Relaxed point defects in Sr2Bi2O5 (Pnma)

Each is one defect in a periodic cell, named by the atoms that it adds and removes. Nearby atoms may have rearranged, and its site needn't be the most stable one. Unless it was free, the lattice is the bulk crystal's, which may come from another functional.

Bi in place of one O atom (Bi17O39Sr16, charge -3), loosely relaxed in r2SCAN:
72
Lattice="0 6.1841 -7.6715 0 -6.1841 -7.6715 -14.3894 0 0" pbc="T T T"
O -1.491 0.042 -14.47
O -5.585 0.031 -14.418
Bi -9.478 1.503 -12.952
O -3.655 -1.745 -12.478
Sr -0.999 -1.581 -12.476
O -8.069 -0.003 -12.549
Sr -6.133 1.537 -12.481
O -13.579 0.019 -12.347
Bi -11.9 -1.312 -12.235
O -5.898 -3.047 -10.587
Sr -7.923 -1.518 -10.57
O -5.554 -0.041 -10.578
Bi -10.972 1.536 -10.57
Bi -3.047 1.562 -10.608
O -5.583 3.128 -10.558
O -1.274 -3.143 -10.482
Bi -4.333 -1.698 -10.459
Sr -14.064 1.536 -10.494
O -1.645 3.109 -10.499
O -1.703 -0.014 -10.437
Bi -11.721 -1.485 -8.843
Sr -6.307 -4.65 -8.652
O -3.521 -4.605 -8.7
O -8.426 -3.19 -8.719
O -8.117 2.991 -8.675
O -13.271 3.152 -8.728
Bi -11.642 4.461 -8.75
Bi -9.919 -4.637 -8.569
O -13.136 -3.031 -8.587
Sr -0.801 -1.573 -8.6
O -13.26 -0.06 -8.609
O -8.065 -0.036 -8.646
Sr -6.137 1.521 -8.593
O -3.596 1.584 -8.558
Sr -0.771 4.688 -8.612
Bi -9.482 1.482 -8.161
O -10.71 3.619 -7.057
O -1.426 -3.143 -6.759
Bi -4.443 -1.453 -6.794
O -1.344 0.074 -6.76
O -1.337 3.036 -6.794
Bi -4.446 4.512 -6.794
Sr -13.658 -4.635 -6.674
Bi -2.87 -4.622 -6.671
O -5.752 -3.036 -6.75
Sr -8.122 -1.571 -6.706
Sr -13.528 1.634 -6.738
Sr -8.214 4.518 -6.717
O -10.894 -1.859 -6.599
Bi -2.741 1.559 -6.601
O -5.988 3.175 -6.56
O -5.894 -0.032 -6.55
O -13.155 -0.034 -4.925
Bi -10.049 1.561 -4.882
O -13.249 3.207 -4.859
O -8.072 -3.163 -4.818
O -13.348 -3.003 -4.799
Sr -0.939 -1.503 -4.818
O -3.649 -1.42 -4.806
Bi -11.778 -1.619 -4.698
O -8.587 0.046 -4.739
Sr -6.542 1.537 -4.739
O -8.578 3.017 -4.683
Bi -2.63 1.527 -2.97
Sr -7.952 -1.612 -2.898
O -5.923 -0.076 -2.92
O -10.742 1.481 -2.869
Sr -13.359 1.607 -2.89
Bi -4.352 -1.412 -2.794
O -1.177 0.088 -2.812
O -8.486 0.015 -0.979
O -13.028 -0.129 -0.714

Bi in place of one O atom (Bi17O39Sr16, charge +2, atomic moments summing to 0.8 μB), loosely relaxed in r2SCAN:
72
Lattice="0 6.1841 -7.6715 0 -6.1841 -7.6715 -14.3894 0 0" pbc="T T T"
O -1.25 0.091 -14.302
O -6.037 -0.05 -14.241
Bi -11.633 -1.874 -12.509
Sr -1.144 -1.628 -12.47
O -3.727 -1.494 -12.469
Sr -6.42 1.603 -12.434
O -12.293 0.142 -12.308
O -8.912 0.223 -12.309
Bi -10.44 0.41 -10.708
O -5.773 -3.068 -10.567
Sr -7.842 -1.711 -10.562
O -5.942 -0.082 -10.601
Bi -2.729 1.515 -10.648
O -5.767 3.149 -10.62
O -1.357 -3.134 -10.451
Bi -4.437 -1.499 -10.468
O -1.227 0.077 -10.545
Sr -13.666 1.624 -10.51
O -1.382 3.063 -10.489
O -8.79 0.139 -8.875
Bi -11.715 4.67 -8.76
O -8.427 -3.152 -8.696
O -3.554 1.452 -8.686
Sr -6.18 1.597 -8.671
O -13.158 3.197 -8.661
O -3.489 -4.777 -8.591
Bi -9.834 -4.682 -8.637
Sr -6.209 -4.661 -8.612
Sr -0.784 -1.543 -8.634
O -12.774 -0.007 -8.63
O -8.244 3.124 -8.62
Sr -0.854 4.696 -8.595
O -13.177 -3.04 -8.522
Bi -11.594 -1.724 -8.517
Bi -9.798 1.891 -8.149
O -1.351 -3.132 -6.769
Sr -8.029 -1.464 -6.775
Bi -4.5 -1.542 -6.817
O -5.94 -0.047 -6.761
O -1.35 0.082 -6.838
Sr -13.722 1.584 -6.79
O -1.479 3.053 -6.814
O -10.848 4.346 -6.828
Bi -4.553 4.706 -6.768
Sr -13.622 -4.598 -6.658
O -5.911 -3.029 -6.672
Bi -2.833 1.51 -6.685
Sr -8.097 4.69 -6.67
Bi -2.733 -4.643 -6.605
O -5.889 3.156 -6.648
O -10.882 -1.798 -6.466
Bi -9.988 -4.109 -5.396
O -13.25 0.027 -4.916
Bi -9.864 1.462 -4.868
O -13.398 3.273 -4.948
O -8.362 -3.007 -4.841
O -3.689 -1.464 -4.842
Sr -1.029 -1.5 -4.826
O -8.386 0.054 -4.755
Sr -6.317 1.53 -4.798
O -13.235 -2.981 -4.745
O -8.492 3.021 -4.744
Bi -11.87 -1.444 -4.578
Sr -7.841 -1.507 -2.896
O -5.784 -0.051 -2.903
O -10.721 1.44 -2.915
Bi -2.739 1.525 -2.915
Sr -13.564 1.581 -2.854
Bi -4.356 -1.535 -2.821
O -1.268 0.081 -2.824
O -8.397 0.041 -1.026
O -13.096 -0.019 -0.837

Bi in place of one O atom (Bi17O39Sr16, charge +4, atomic moments summing to 0.6 μB), loosely relaxed in r2SCAN:
72
Lattice="0 6.1841 -7.6715 0 -6.1841 -7.6715 -14.3894 0 0" pbc="T T T"
O -5.908 -0.009 -14.335
O -10.562 -0.753 -14.175
O -1.607 0.255 -14.154
Bi -11.746 -1.831 -12.802
O -13.267 -0.445 -12.718
O -3.731 -1.648 -12.473
Sr -1.164 -1.433 -12.486
Bi -9.838 1.437 -12.53
Sr -6.341 1.617 -12.431
O -8.318 0.094 -12.31
Sr -13.264 1.074 -10.849
O -1.131 -3.138 -10.623
O -5.756 0.018 -10.56
O -5.827 -2.969 -10.539
Sr -7.902 -1.503 -10.48
Bi -4.396 -1.497 -10.451
O -1.207 0.171 -10.526
O -10.689 1.314 -10.543
Bi -2.56 1.715 -10.494
O -5.904 3.171 -10.49
O -1.192 3.28 -10.136
O -13.023 -0.256 -8.817
O -3.355 -4.825 -8.68
O -8.319 -3.219 -8.652
Bi -11.651 -1.798 -8.689
Sr -0.793 -1.58 -8.678
Sr -6.157 -4.571 -8.633
O -8.315 0.219 -8.637
Sr -6.12 1.511 -8.576
Bi -13.792 3.42 -8.565
Sr -1.853 5.35 -8.608
Bi -9.882 -4.532 -8.483
O -13.119 -3.23 -8.518
Bi -10.022 1.342 -8.532
O -3.339 1.501 -8.529
O -9.177 3.311 -8.518
Bi -10.822 4.753 -8.522
O -12.168 3.243 -6.956
O -0.993 3.288 -7.009
O -1.424 -3.043 -6.778
Bi -4.469 -1.379 -6.755
O -0.974 0.145 -6.767
Bi -4.587 4.606 -6.751
Sr -13.805 -4.748 -6.702
O -5.803 -2.953 -6.707
Sr -8.008 -1.518 -6.66
Bi -2.345 1.657 -6.668
O -6.04 3.166 -6.652
Bi -2.969 -4.384 -6.589
O -11.28 -1.268 -6.643
O -5.948 0.017 -6.551
Sr -13.004 0.764 -6.616
Sr -8.026 4.697 -6.513
O -13.215 -3.247 -4.837
O -8.498 -3.15 -4.773
O -3.695 -1.567 -4.775
Sr -0.951 -1.575 -4.749
O -8.524 0.04 -4.683
Bi -9.978 1.48 -4.729
Sr -6.486 1.611 -4.721
O -8.653 3.061 -4.663
Bi -11.716 -1.843 -4.601
O -13.089 -0.292 -4.479
O -1.441 0.178 -3.065
Bi -2.75 1.754 -3.069
Sr -7.952 -1.575 -2.935
O -5.942 -0.019 -2.909
Bi -4.522 -1.49 -2.817
O -10.794 1.567 -2.743
Sr -13.557 1.214 -2.628
O -8.833 -0.159 -1.041
O -13.727 -0.688 -0.891

Bi in place of one O atom (Bi17O39Sr16, charge -2, atomic moments summing to 0.6 μB), loosely relaxed in r2SCAN:
72
Lattice="0 6.1841 -7.6715 0 -6.1841 -7.6715 -14.3894 0 0" pbc="T T T"
O -1.508 0.028 -14.475
O -5.652 -0.006 -14.409
Bi -9.49 1.534 -12.913
O -3.659 -1.727 -12.473
Sr -1.001 -1.591 -12.476
Bi -11.836 -1.399 -12.496
O -8.087 0.028 -12.546
Sr -6.138 1.544 -12.474
O -13.493 -0.044 -12.442
O -5.907 -3.027 -10.59
Sr -7.932 -1.497 -10.563
O -5.579 -0.035 -10.575
Bi -3.015 1.543 -10.613
O -5.581 3.131 -10.561
O -1.257 -3.16 -10.489
Bi -4.347 -1.685 -10.458
O -1.633 -0.008 -10.46
Bi -11.003 1.413 -10.525
Sr -14.023 1.521 -10.543
O -1.602 3.079 -10.513
Sr -6.286 -4.64 -8.657
O -3.537 -4.613 -8.711
O -8.433 -3.164 -8.696
Bi -11.729 -1.569 -8.743
O -8.127 3.034 -8.661
O -13.274 3.119 -8.684
Bi -11.695 4.475 -8.742
Bi -9.885 -4.652 -8.562
O -13.175 -3.07 -8.559
Sr -0.836 -1.589 -8.601
O -13.225 -0.118 -8.584
O -8.085 0.002 -8.608
Sr -6.119 1.537 -8.597
O -3.564 1.562 -8.565
Sr -0.814 4.647 -8.615
Bi -9.466 1.516 -8.163
O -10.856 4.011 -6.855
O -1.472 -3.153 -6.76
Bi -4.424 -1.465 -6.789
O -1.345 0.062 -6.753
O -1.351 3.02 -6.77
Bi -4.428 4.53 -6.793
Sr -13.735 -4.673 -6.712
Bi -2.902 -4.643 -6.68
O -5.749 -3.039 -6.735
O -10.94 -1.615 -6.679
Sr -8.043 -1.557 -6.691
Sr -13.594 1.566 -6.731
Sr -8.097 4.57 -6.709
O -5.877 -0.039 -6.561
Bi -2.758 1.541 -6.594
O -5.939 3.153 -6.577
O -13.347 -3.025 -4.866
O -13.171 -0.061 -4.861
Bi -10.019 1.56 -4.855
O -13.222 3.181 -4.868
O -8.097 -3.137 -4.792
Sr -0.97 -1.527 -4.816
O -3.638 -1.421 -4.803
Bi -11.805 -1.63 -4.724
O -8.567 0.053 -4.736
Sr -6.509 1.546 -4.743
O -8.559 3.034 -4.693
Bi -2.639 1.53 -2.978
Sr -7.911 -1.583 -2.891
O -5.889 -0.065 -2.923
O -10.732 1.461 -2.852
Sr -13.387 1.557 -2.874
Bi -4.335 -1.419 -2.791
O -1.211 0.065 -2.813
O -8.436 0.034 -0.985
O -13.071 -0.136 -0.792

Bi in place of one Sr atom (Bi17O40Sr15, charge +3), loosely relaxed in r2SCAN:
72
Lattice="0 6.1841 -7.6715 0 -6.1841 -7.6715 -14.3894 0 0" pbc="T T T"
O -1.2 0.204 -14.382
O -5.858 -0.024 -14.333
O -13.218 0.132 -12.822
O -3.649 -1.492 -12.502
Bi -9.936 1.548 -12.526
Sr -1.002 -1.583 -12.433
Bi -11.736 -1.413 -12.445
O -8.541 0.047 -12.416
Sr -6.432 1.545 -12.441
O -5.84 -3.034 -10.626
Sr -7.947 -1.54 -10.553
O -5.854 -0.052 -10.58
O -10.785 1.544 -10.553
Bi -2.617 1.548 -10.607
O -5.856 3.145 -10.583
O -1.184 -3.157 -10.452
Bi -4.436 -1.537 -10.5
O -1.173 0.065 -10.5
Sr -13.448 1.546 -10.502
O -1.172 3.03 -10.501
Sr -6.251 -4.637 -8.659
O -8.444 -3.131 -8.675
O -8.545 0.041 -8.692
O -8.547 3.057 -8.693
O -3.435 -4.644 -8.609
Bi -11.67 -1.689 -8.612
Sr -0.851 -1.497 -8.601
O -13.061 -0.181 -8.595
Bi -9.937 1.548 -8.567
Sr -6.306 1.546 -8.643
O -3.436 1.548 -8.645
O -13.063 3.274 -8.594
Sr -0.851 4.59 -8.6
Bi -11.671 4.78 -8.611
Bi -9.827 -4.636 -8.527
O -13.173 -3.222 -8.24
Bi -4.537 -1.506 -6.786
Bi -4.539 4.596 -6.786
Bi -13.827 -4.64 -6.702
O -1.199 -3.297 -6.714
O -5.855 -3.072 -6.659
O -10.879 -1.497 -6.684
Sr -8.128 -1.533 -6.691
O -1.296 0.066 -6.729
Sr -13.591 1.548 -6.702
O -1.294 3.027 -6.728
O -10.879 4.592 -6.684
Sr -8.128 4.627 -6.691
Bi -2.848 -4.638 -6.62
O -5.988 -0.062 -6.634
Bi -2.74 1.547 -6.644
O -5.989 3.151 -6.634
O -13.213 -3.23 -5.151
Bi -11.739 -1.676 -4.776
O -3.649 -1.594 -4.83
Sr -1.003 -1.507 -4.763
O -13.119 -0.161 -4.804
Bi -10.05 1.547 -4.805
Sr -6.514 1.546 -4.765
O -13.116 3.254 -4.794
O -8.54 -3.137 -4.742
O -8.653 0.039 -4.71
O -8.653 3.055 -4.707
O -5.84 -0.056 -2.951
Sr -7.947 -1.548 -2.882
Sr -13.453 1.545 -2.856
Bi -2.618 1.543 -2.921
Bi -4.437 -1.554 -2.828
O -1.182 0.062 -2.781
O -10.794 1.546 -2.787
O -8.443 0.045 -1.005
O -13.171 0.13 -0.567

Bi in place of one Sr atom (Bi17O40Sr15, charge +2, atomic moments summing to 0.9 μB), relaxed in r2SCAN:
72
Lattice="0 6.1841 -7.6715 0 -6.1841 -7.6715 -14.3894 0 0" pbc="T T T"
O -1.224 0.172 -14.394
O -5.896 -0.035 -14.329
O -13.209 0.058 -12.713
O -3.669 -1.503 -12.5
Bi -9.949 1.547 -12.523
Sr -0.99 -1.573 -12.44
Bi -11.744 -1.461 -12.424
O -8.544 0.052 -12.413
Sr -6.44 1.546 -12.444
O -5.843 -3.033 -10.615
Sr -7.949 -1.541 -10.554
O -5.855 -0.052 -10.586
Bi -2.637 1.547 -10.603
O -5.856 3.146 -10.588
O -1.212 -3.153 -10.458
Bi -4.436 -1.537 -10.496
O -1.203 0.062 -10.489
Sr -13.451 1.546 -10.509
O -10.758 1.543 -10.539
O -1.202 3.032 -10.49
O -8.445 -3.136 -8.677
O -8.508 0.049 -8.69
O -8.51 3.049 -8.691
Sr -6.255 -4.637 -8.649
O -3.451 -4.641 -8.608
Bi -11.661 -1.636 -8.63
Sr -0.823 -1.512 -8.6
O -13.065 -0.135 -8.588
Bi -9.911 1.548 -8.559
Sr -6.291 1.546 -8.641
O -3.462 1.548 -8.638
O -13.064 3.226 -8.587
Sr -0.822 4.603 -8.599
Bi -11.66 4.729 -8.628
Bi -9.839 -4.636 -8.534
O -13.142 -3.143 -8.353
Bi -4.545 -1.52 -6.788
Bi -4.546 4.61 -6.789
Bi -13.761 -4.638 -6.703
O -1.223 -3.263 -6.722
O -5.894 -3.06 -6.656
O -10.885 -1.494 -6.679
Sr -8.135 -1.534 -6.69
O -1.317 0.062 -6.735
Sr -13.606 1.546 -6.704
O -1.315 3.03 -6.734
O -10.884 4.588 -6.678
Sr -8.135 4.628 -6.69
Bi -2.811 -4.638 -6.618
O -5.981 -0.059 -6.637
Bi -2.753 1.548 -6.638
O -5.981 3.149 -6.637
O -13.206 -3.154 -5.04
Bi -11.744 -1.63 -4.754
O -3.669 -1.584 -4.827
Sr -0.991 -1.518 -4.77
O -13.14 -0.124 -4.808
Bi -10.023 1.547 -4.82
Sr -6.492 1.546 -4.765
O -13.138 3.214 -4.806
O -8.544 -3.142 -4.739
O -8.615 0.048 -4.715
O -8.614 3.045 -4.712
Sr -7.948 -1.547 -2.883
O -5.842 -0.056 -2.94
Sr -13.456 1.546 -2.852
Bi -2.638 1.544 -2.923
Bi -4.436 -1.554 -2.823
O -1.21 0.06 -2.786
O -10.767 1.546 -2.807
O -8.444 0.049 -1.007
O -13.14 0.053 -0.679

Bi in place of one Sr atom (Bi33O80Sr31, charge +1), loosely relaxed in r2SCAN:
144
Lattice="0 12.3682 7.6715 0 12.3682 -7.6715 -14.3894 0 7.6715" pbc="T T T"
O -1.2 12.521 -6.754
Sr -0.951 10.811 -4.79
Bi -2.667 7.728 -2.954
O -5.855 12.311 -2.932
Bi -2.653 13.914 -2.942
O -1.246 6.241 -2.82
O -1.249 9.22 -2.827
Bi -4.427 10.83 -2.832
O -1.237 12.421 -2.825
O -1.236 15.406 -2.826
O -1.249 18.608 -2.827
Sr -0.776 4.654 -0.957
Sr -6.258 7.733 -0.979
O -3.501 7.716 -0.984
O -8.458 9.23 -1.022
O -8.444 12.42 -1.018
Sr -6.25 13.914 -0.972
O -3.496 13.913 -0.979
O -8.445 15.408 -1.017
O -3.502 20.11 -0.984
Sr -0.76 10.815 -0.94
Bi -9.851 13.913 -0.883
Sr -0.76 17.013 -0.94
O -1.197 2.937 0.919
Bi -4.539 4.63 0.876
O -1.354 6.216 0.91
O -1.338 9.195 0.908
Bi -4.527 10.82 0.882
O -1.333 12.426 0.911
O -1.333 15.401 0.911
Bi -4.526 17.009 0.883
O -1.337 18.632 0.907
O -1.354 21.611 0.91
Bi -2.745 1.545 1.037
O -5.943 6.123 1.013
Bi -2.772 7.718 1.017
O -5.943 9.329 1.008
O -10.89 10.818 0.979
Sr -8.126 10.822 0.969
O -5.939 12.312 1.013
Bi -13.677 13.916 0.952
Bi -2.756 13.913 1.018
O -5.938 15.517 1.013
Sr -8.126 17.006 0.969
O -5.943 18.5 1.008
Bi -2.771 20.109 1.017
O -13.186 12.376 2.727
O -13.185 15.451 2.723
O -3.672 4.588 2.836
Bi -9.97 7.734 2.817
O -13.142 9.374 2.822
Bi -9.947 13.914 2.813
Bi -9.97 20.093 2.818
O -3.672 23.241 2.836
Sr -6.455 1.546 2.894
O -8.55 3.032 2.93
Sr -0.951 4.649 2.881
O -8.543 6.25 2.923
Sr -6.446 7.735 2.885
O -8.553 9.227 2.929
O -3.685 10.821 2.851
Sr -0.941 10.812 2.858
Bi -11.745 10.878 2.932
O -8.529 12.426 2.928
Sr -6.425 13.914 2.89
O -8.529 15.402 2.928
Bi -11.745 16.951 2.932
O -3.684 17.011 2.851
Sr -0.94 17.016 2.858
O -8.553 18.6 2.928
Sr -6.446 20.093 2.885
O -8.543 21.577 2.923
O -5.854 3.15 4.74
O -5.845 6.122 4.728
Bi -2.667 7.732 4.717
O -5.858 9.336 4.738
Bi -2.659 13.914 4.73
O -5.858 18.494 4.739
O -5.846 21.707 4.728
O -10.724 1.545 4.83
Sr -7.953 4.639 4.774
Bi -4.427 4.63 4.839
Sr -13.444 7.731 4.805
O -10.713 7.728 4.815
Sr -7.953 10.822 4.784
Bi -4.43 10.818 4.846
O -5.846 12.313 4.753
Sr -13.46 13.914 4.82
O -10.721 13.913 4.801
O -5.846 15.517 4.752
Sr -7.953 17.006 4.785
Bi -4.43 17.012 4.847
Sr -13.444 20.097 4.805
O -10.713 20.096 4.816
Sr -7.953 23.189 4.774
O -1.246 9.219 4.852
O -1.246 12.424 4.854
O -1.245 15.404 4.854
Bi -11.649 4.587 6.668
O -8.458 6.229 6.65
Sr -6.258 7.727 6.692
O -8.452 9.215 6.657
Bi -11.629 10.812 6.651
Sr -0.774 10.807 6.715
O -8.459 12.423 6.654
Sr -6.275 13.914 6.7
O -3.459 13.915 6.727
O -8.459 15.404 6.654
Bi -11.629 17.016 6.652
O -8.451 18.612 6.658
Bi -11.649 23.24 6.666
O -13.057 6.084 6.759
Bi -9.867 7.724 6.783
O -13.052 9.323 6.768
O -13.052 12.303 6.751
Bi -9.876 13.913 6.774
O -13.052 15.525 6.751
O -13.052 18.505 6.768
Bi -9.867 20.103 6.783
O -13.057 21.743 6.759
O -13.103 3.097 6.854
Bi -4.539 10.831 8.547
Sr -13.633 7.716 8.616
O -10.894 10.823 8.65
Sr -8.15 10.822 8.641
Sr -13.623 13.914 8.618
Sr -8.15 17.005 8.642
Sr -13.633 20.112 8.616
O -10.889 4.644 8.651
O -5.943 9.338 8.684
O -5.945 12.324 8.683
O -5.945 15.505 8.684
O -10.894 17.007 8.65
O -13.142 6.085 10.493
O -13.139 9.315 10.485
O -13.142 12.307 10.505
Bi -9.975 13.914 10.5
O -13.142 15.521 10.505
O -13.139 18.513 10.485
Bi -11.728 10.811 10.62
O -8.55 12.427 10.6
Bi -11.728 17.017 10.62
Sr -13.459 13.914 12.469
O -13.101 12.363 14.521
